Relaxed structures from a DFT study of gaseous AlMe2(NH3); name: amminedimethylaluminium

They can include metastable forms and fragments. An ion may have rearranged or come apart. Learned potentials proposed many of the starting structures.

The cation of AlMe2(NH3) (1 Al, 2 C, 9 H and 1 N atoms, charge +1, singlet), relaxed in ωB97X-D3(BJ):
13
pbc="F F F"
Al 0.015 -0.277 0.037
C -0.635 -0.686 1.792
H -0.526 -1.757 2.024
H -0.095 -0.12 2.57
H -1.705 -0.434 1.896
C 0.756 -1.062 -1.545
H 0.094 -0.915 -2.417
H 0.908 -2.146 -1.426
H 1.731 -0.615 -1.804
N -0.123 1.713 -0.244
H -0.895 2.133 0.276
H -0.245 1.966 -1.226
H 0.721 2.2 0.067

The anion of AlMe2(NH3) (1 Al, 2 C, 9 H and 1 N atoms, charge -1, singlet), relaxed in ωB97X-D3(BJ):
13
pbc="F F F"
Al -1.058 -0.323 -0.329
C -0.465 -0.666 1.596
H -0.533 -1.742 1.853
H 0.6 -0.369 1.736
H -1.071 -0.124 2.347
C 0.559 -1.004 -1.375
H 0.576 -0.666 -2.429
H 0.588 -2.112 -1.397
H 1.506 -0.668 -0.892
N -0.256 1.676 -0.278
H -0.844 2.236 0.33
H -0.312 2.063 -1.215
H 0.71 1.7 0.052
